Relaxed surfaces of GaNbLiN3 (P21)

Miller indices refer to the conventional cell with roughly a = 6.6 Å, b = 5.3 Å, c = 8.7 Å, beta = 100.9°. A slab's termination, or an adsorbate's site, needn't be the most stable one. Unless it was free, the lattice is the bulk crystal's, which may come from another functional.

A (101) slab (12 Ga, 12 Li, 36 N and 12 Nb atoms), relaxed in r2SCAN:
72
Lattice="5.183 0 0 0 11.8624 0 0 0 28.9063" pbc="T T F"
N 0.546 4.77 7.507
Li 2.516 4.866 7.454
N 3.209 6.651 8.042
Ga 5.02 6.327 8.175
N 0.603 1.547 8.299
Li 2.584 1.583 8.349
Nb 0.035 3.385 8.684
N 3.263 3.396 8.857
N 0.68 10.301 9.133
Nb 0.026 0.229 9.542
Ga 2.488 10.356 9.503
N 3.245 0.196 9.687
Nb 2.582 7.097 9.728
N 0.624 7.201 9.666
Ga 0 8.918 10.307
N 3.27 8.884 10.269
N 0.672 3.851 10.473
Nb 2.604 3.896 10.606
N 3.106 5.71 11.026
Li 0.052 5.699 11.14
N 0.662 0.578 11.358
Ga 2.593 0.771 11.491
Li 0.035 2.497 11.958
N 3.099 2.566 11.983
N 0.509 9.327 12.156
Li 2.643 9.338 12.226
Ga 0.013 11.164 12.667
N 3.246 11.291 12.739
Li 2.656 6.113 12.99
N 0.546 6.145 13.088
Nb 0.038 7.963 13.488
N 3.283 7.967 13.664
Ga 2.598 2.936 13.822
N 0.654 2.983 13.901
Nb 0.019 4.753 14.358
N 0.673 11.719 14.437
N 3.265 4.664 14.469
Nb 2.61 11.63 14.548
N 3.246 1.537 15.006
Ga 0.007 1.584 15.085
N 0.691 8.415 15.242
Nb 2.629 8.419 15.418
N 3.138 10.237 15.818
Li 0.065 10.269 15.916
N 0.654 5.091 16.168
Ga 2.604 5.218 16.24
Li 0.052 7.044 16.68
N 3.101 7.055 16.751
N 0.507 1.954 16.923
Li 2.626 2.022 16.948
Ga 0.001 3.749 17.416
N 3.254 3.942 17.549
Li 2.644 10.683 17.767
N 0.514 10.673 17.88
Nb 0.012 0.624 18.301
N 3.264 0.669 18.433
N 0.679 7.498 18.637
Ga 2.592 7.464 18.599
N 0.653 4.324 19.22
N 3.215 9.181 19.24
Nb 5.174 9.286 19.178
Nb 2.618 4.29 19.364
Ga 5.079 6.026 19.403
N 3.271 6.082 19.773
N 0.671 1.123 20.049
Nb 2.626 1.135 20.223
Li 5.176 2.937 20.558
N 3.194 2.973 20.608
Ga 2.429 10.055 20.731
N 0.618 9.732 20.865
N 3.137 11.612 21.399
Li 5.108 11.516 21.452

A (100) slab (8 Ga, 8 Li, 24 N and 8 Nb atoms), relaxed in r2SCAN with the first 18 atoms held:
48
Lattice="5.183 0 0 0 8.756 0 0 0 26.9869" pbc="T T F"
N 3.23 7.9 11.067
N 0.67 4.132 11.584
Nb 2.609 4.046 11.727
Li 0.023 2.127 12.071
N 3.075 2.174 12.092
N 0.656 7.34 12.727
Nb 2.595 7.204 12.762
Li 0.052 5.332 13.135
N 3.13 5.346 13.059
N 0.643 1.505 13.948
Ga 2.585 1.498 13.852
N 3.234 8.443 14.11
Ga 5.176 8.45 14.206
Li 2.643 4.616 14.924
N 0.538 4.602 14.999
N 3.248 2.608 15.332
Nb 0.004 2.744 15.296
N 0.484 7.774 15.966
N 0.655 0.263 7.518
N 3.217 7.104 7.582
Ga 2.492 8.747 7.721
Ga 4.961 7.38 7.962
N 0.562 3.397 8.546
Li 2.58 3.368 8.506
Nb 0.001 1.566 8.806
N 3.232 1.417 8.852
Li 2.592 6.495 9.419
N 0.508 6.571 9.538
Nb 0.019 4.69 9.858
N 3.263 4.578 9.996
N 0.63 0.866 10.519
Ga 2.576 0.933 10.672
Ga 5.177 7.84 10.959
Li 2.623 7.814 16.012
Nb 0.004 5.901 16.34
N 3.262 5.849 16.483
N 0.648 2.064 17.005
Ga 2.587 2.18 17.141
Ga 0.044 0.273 17.396
N 3.288 0.405 17.638
N 0.653 5.329 18.071
Nb 2.614 5.251 18.222
Li 5.123 3.42 18.384
N 3.104 3.458 18.462
N 0.805 8.48 19.091
Nb 2.626 8.472 19.288
Li 0.017 6.677 19.415
N 3.157 6.676 19.522

A (102) slab (16 Ga, 16 Li, 48 N and 16 Nb atoms), relaxed in r2SCAN:
96
Lattice="5.183 0 0 0 17.0625 0 0 0 29.7999" pbc="T T F"
Li 2.526 3.453 7.417
N 3.22 5.318 7.424
N 0.559 3.355 7.519
Ga 5.011 5.04 7.655
N 0.608 6.316 8.843
Nb 2.59 6.253 8.922
Nb 0.04 2.341 9.017
N 3.216 8.04 9.007
N 0.607 0.451 9.186
Li 2.592 0.512 9.21
N 3.271 2.393 9.173
Ga 4.997 7.948 9.272
Li 2.51 9.187 10.389
N 0.672 3.273 10.611
N 3.099 5.214 10.589
Nb 2.609 3.374 10.708
Li 0.043 5.202 10.712
N 0.53 8.995 10.697
Nb 0.037 16.591 10.733
N 3.216 10.985 10.83
N 0.69 14.74 10.852
N 3.254 16.596 10.886
Ga 5.011 10.71 11.031
Ga 2.494 14.918 11.197
N 0.629 11.904 12.246
Nb 2.592 11.847 12.345
N 0.677 0.364 12.383
Ga 2.607 0.611 12.449
Li 0.042 2.387 12.41
N 3.11 2.468 12.421
Li 2.688 6.103 12.377
Nb 0.064 7.989 12.4
N 3.273 13.707 12.352
Ga 0.007 13.759 12.365
N 0.574 6.152 12.501
N 3.336 8.045 12.586
N 0.706 8.944 13.93
N 3.13 10.867 13.974
N 0.518 14.654 14.025
Ga 0.028 16.578 13.996
N 3.26 16.718 14.028
Ga 2.616 3.309 14.087
Nb 0.036 5.186 14.127
Nb 2.66 9.002 14.103
Li 0.061 10.908 14.094
Li 2.659 14.712 14.095
N 0.668 3.368 14.175
N 3.284 5.145 14.253
N 0.693 0.528 15.547
N 3.26 2.305 15.625
Nb 2.627 0.487 15.673
Ga 0.025 2.364 15.713
Li 0.068 8.023 15.705
Li 2.652 11.827 15.706
Nb 0.069 13.734 15.697
N 0.668 6.017 15.772
Ga 2.619 6.158 15.804
N 3.11 8.081 15.775
N 0.538 11.868 15.825
N 3.297 13.792 15.87
N 0.744 14.69 17.214
N 3.165 16.583 17.299
N 0.518 3.205 17.379
Li 2.634 3.286 17.39
Ga 0.015 5.062 17.351
N 3.269 5.309 17.417
N 0.681 9.028 17.448
Ga 2.598 8.976 17.435
Nb 2.656 14.747 17.4
Li 0.096 16.632 17.423
Nb 0 10.888 17.454
N 3.221 10.832 17.554
Ga 5.086 7.817 18.603
Ga 2.42 12.026 18.768
N 0.662 6.139 18.914
N 3.281 7.995 18.948
N 0.624 11.75 18.97
Li 2.634 0.471 19.088
Nb 0.018 2.299 19.091
Nb 2.629 6.145 19.066
N 3.121 13.74 19.103
N 0.508 0.459 19.211
N 3.263 2.4 19.189
Li 5.101 13.548 19.411
Ga 2.406 14.788 20.528
N 0.68 3.28 20.627
Li 0.001 5.161 20.59
N 3.199 5.222 20.614
Nb 2.631 3.332 20.783
N 0.624 14.696 20.793
Nb 5.181 16.483 20.878
N 3.2 16.419 20.957
Ga 2.42 0.633 22.145
N 3.151 2.318 22.281
N 0.629 0.355 22.375
Li 5.117 2.22 22.383
